Relaxed structures from a DFT study of Be on In's site next to interstitial H in InP (F-43m)

They can include metastable forms, forms that only their symmetry keeps from distorting, and reference structures, such as a clean host or a free molecule. Many lattices were held, and may come from another functional. Learned potentials proposed many of the starting structures, and made any amorphous part.

A supercell with the defect (1 Be, 1 H, 31 In and 32 P atoms), relaxed in r2SCAN:
65
Lattice="0 0 11.8134 0 11.8135 0 -11.8135 0 0" pbc="T T T"
In -0.029 0.007 0.028
In -8.85 2.948 0.007
In -5.901 5.88 0.028
In -0.001 5.907 0
In -8.868 8.858 0.016
In -2.965 8.868 0.007
P -10.301 1.457 1.502
P -4.417 1.486 1.464
P -7.375 4.401 1.508
P -1.473 4.43 1.476
P -10.339 7.376 1.492
P -4.448 7.413 1.504
P -7.373 10.348 1.458
P -1.502 10.339 1.505
In -11.789 2.962 2.945
In -2.946 5.93 2.946
In -8.766 0.021 2.999
In -2.979 0.008 2.978
In -5.899 2.922 2.984
In -8.852 5.902 2.961
In -0.003 8.869 2.958
In -5.898 8.951 2.995
P -1.463 1.489 4.418
P -4.417 4.442 4.42
P -7.368 7.4 4.421
P -1.496 7.414 4.448
P -10.321 10.355 4.416
P -10.301 4.404 4.451
P -4.549 10.518 4.54
P -7.19 1.345 4.56
Be -5.527 0.358 5.549
In -11.804 0.015 5.892
In -8.764 2.907 5.885
In -2.979 2.93 5.898
In -5.894 5.922 5.894
In -0.028 5.879 5.901
In -8.93 8.799 5.87
In -2.997 8.953 5.882
H -6.748 10.988 6.732
P -4.549 1.367 7.201
P -10.32 1.49 7.365
P -7.373 4.449 7.372
P -1.502 4.402 7.382
P -10.372 7.35 7.396
P -4.413 7.399 7.368
P -1.462 10.35 7.37
P -7.554 10.164 7.557
In -2.997 0.026 8.767
In -5.897 2.912 8.768
In -8.93 0.038 8.922
In -0.002 2.949 8.851
In -8.868 5.891 8.863
In -2.964 5.9 8.854
In -5.867 8.797 8.923
In -0.027 8.858 8.863
P -7.368 1.488 10.321
P -1.496 1.46 10.306
P -10.338 4.415 10.344
P -4.449 4.403 10.307
P -1.493 7.376 10.345
P -4.413 10.352 10.321
P -7.392 7.35 10.37
P -10.373 10.325 10.371
In -5.895 0.012 11.797
In -2.947 2.961 11.791

A supercell with the defect (1 Be, 1 H, 31 In and 32 P atoms), relaxed in HSE06:
65
Lattice="0 0 11.8134 0 11.8135 0 -11.8135 0 0" pbc="T T T"
In -0.028 0.006 0.028
In -8.849 2.945 0.007
In -5.901 5.878 0.028
In 0 5.907 0
In -8.868 8.856 0.018
In -2.964 8.868 0.007
P -10.301 1.456 1.502
P -4.418 1.487 1.463
P -7.375 4.4 1.507
P -1.474 4.431 1.476
P -10.339 7.375 1.494
P -4.449 7.414 1.503
P -7.373 10.349 1.458
P -1.501 10.339 1.505
In -11.787 2.962 2.944
In -2.947 5.931 2.946
In -8.765 0.02 2.999
In -2.978 0.012 2.977
In -5.895 2.923 2.985
In -8.85 5.9 2.962
In -0.003 8.868 2.959
In -5.896 8.953 2.995
P -1.461 1.49 4.416
P -4.418 4.445 4.421
P -7.369 7.402 4.42
P -1.497 7.414 4.447
P -10.32 10.354 4.417
P -10.301 4.405 4.451
P -4.545 10.52 4.536
P -7.191 1.352 4.556
Be -5.527 0.36 5.547
In -11.803 0.015 5.892
In -8.765 2.909 5.888
In -2.977 2.931 5.895
In -5.895 5.925 5.895
In -0.029 5.879 5.901
In -8.931 8.797 5.872
In -2.997 8.953 5.882
H -6.749 10.984 6.736
P -4.544 1.371 7.2
P -10.32 1.49 7.366
P -7.373 4.449 7.372
P -1.502 4.403 7.382
P -10.374 7.349 7.397
P -4.415 7.401 7.369
P -1.463 10.351 7.369
P -7.557 10.161 7.559
In -2.998 0.024 8.767
In -5.897 2.912 8.767
In -8.932 0.035 8.923
In -0.003 2.948 8.852
In -8.868 5.889 8.865
In -2.965 5.9 8.853
In -5.869 8.795 8.926
In -0.029 8.857 8.863
P -7.369 1.486 10.318
P -1.497 1.459 10.306
P -10.339 4.413 10.345
P -4.449 4.403 10.306
P -1.494 7.376 10.344
P -4.415 10.352 10.32
P -7.394 7.349 10.371
P -10.374 10.323 10.371
In -5.895 0.012 11.797
In -2.946 2.961 11.79

A supercell with the defect (1 Be, 1 H, 31 In and 32 P atoms), relaxed in PBEsol:
65
Lattice="0 0 11.8134 0 11.8135 0 -11.8135 0 0" pbc="T T T"
In -0.028 0.006 0.029
In -8.85 2.946 0.008
In -5.903 5.878 0.029
In -0.001 5.907 -0.001
In -8.87 8.856 0.015
In -2.965 8.867 0.008
P -10.3 1.455 1.504
P -4.418 1.485 1.464
P -7.373 4.398 1.51
P -1.474 4.431 1.476
P -10.338 7.374 1.493
P -4.45 7.413 1.504
P -7.375 10.349 1.456
P -1.503 10.339 1.506
In -11.788 2.963 2.944
In -2.947 5.93 2.946
In -8.762 0.022 3
In -2.981 0.009 2.98
In -5.896 2.918 2.989
In -8.85 5.899 2.962
In -0.002 8.869 2.958
In -5.9 8.951 2.992
P -1.464 1.49 4.417
P -4.417 4.443 4.422
P -7.369 7.4 4.42
P -1.495 7.413 4.446
P -10.32 10.357 4.415
P -10.301 4.403 4.453
P -4.552 10.517 4.538
P -7.186 1.34 4.568
Be -5.529 0.347 5.56
In -11.804 0.016 5.891
In -8.763 2.907 5.885
In -2.981 2.927 5.898
In -5.895 5.924 5.895
In -0.029 5.878 5.902
In -8.931 8.8 5.87
In -2.996 8.952 5.878
H -6.741 11.005 6.715
P -4.552 1.369 7.204
P -10.32 1.491 7.364
P -1.503 4.401 7.382
P -7.374 4.451 7.371
P -10.374 7.35 7.396
P -4.411 7.4 7.367
P -1.463 10.351 7.369
P -7.554 10.163 7.557
In -2.995 0.029 8.767
In -5.9 2.914 8.77
In -8.93 0.037 8.92
In -0.001 2.949 8.851
In -8.869 5.892 8.864
In -2.966 5.899 8.855
In -5.865 8.798 8.922
In -0.029 8.858 8.862
P -7.369 1.488 10.32
P -1.494 1.461 10.307
P -10.338 4.414 10.346
P -4.45 4.403 10.308
P -1.494 7.376 10.344
P -4.411 10.354 10.32
P -7.392 7.351 10.37
P -10.374 10.325 10.37
In -5.895 0.012 11.796
In -2.947 2.961 11.79

A supercell with the defect (1 Be, 1 H, 31 In and 32 P atoms), relaxed in RPBE:
65
Lattice="0 0 11.8134 0 11.8135 0 -11.8135 0 0" pbc="T T T"
In -0.03 0.008 0.031
In -8.85 2.947 0.009
In -5.9 5.878 0.03
In -0.001 5.907 0
In -8.869 8.856 0.014
In -2.965 8.868 0.007
P -10.298 1.454 1.506
P -4.418 1.485 1.466
P -7.373 4.396 1.513
P -1.474 4.43 1.477
P -10.338 7.374 1.494
P -4.451 7.415 1.506
P -7.373 10.348 1.454
P -1.505 10.339 1.508
In -11.789 2.962 2.945
In -2.947 5.93 2.946
In -8.757 0.023 3.001
In -2.988 0.004 2.986
In -5.9 2.913 2.994
In -8.851 5.9 2.963
In -0.002 8.869 2.958
In -5.897 8.955 2.996
P -1.467 1.488 4.418
P -4.418 4.441 4.422
P -7.367 7.401 4.419
P -1.497 7.415 4.448
P -10.32 10.359 4.413
P -10.299 4.401 4.455
P -7.18 1.328 4.578
P -4.566 10.524 4.554
Be -5.54 0.34 5.567
In -11.804 0.016 5.891
In -8.757 2.905 5.884
In -2.988 2.921 5.902
In -5.894 5.925 5.894
In -0.031 5.877 5.899
In -8.929 8.803 5.867
In -2.999 8.957 5.876
H -6.731 11.012 6.709
P -4.566 1.353 7.197
P -10.319 1.494 7.361
P -1.506 4.399 7.382
P -7.373 4.452 7.372
P -10.372 7.351 7.394
P -4.409 7.4 7.365
P -1.462 10.351 7.37
P -7.541 10.178 7.543
In -2.999 0.031 8.763
In -5.897 2.911 8.765
In -8.928 0.04 8.918
In -0.001 2.949 8.85
In -8.869 5.893 8.864
In -2.965 5.9 8.854
In -5.863 8.802 8.918
In -0.027 8.858 8.862
P -7.367 1.489 10.32
P -1.496 1.459 10.305
P -10.338 4.414 10.346
P -4.451 4.401 10.306
P -1.494 7.376 10.345
P -4.41 10.356 10.319
P -7.389 7.352 10.368
P -10.372 10.326 10.369
In -5.894 0.013 11.795
In -2.947 2.961 11.79
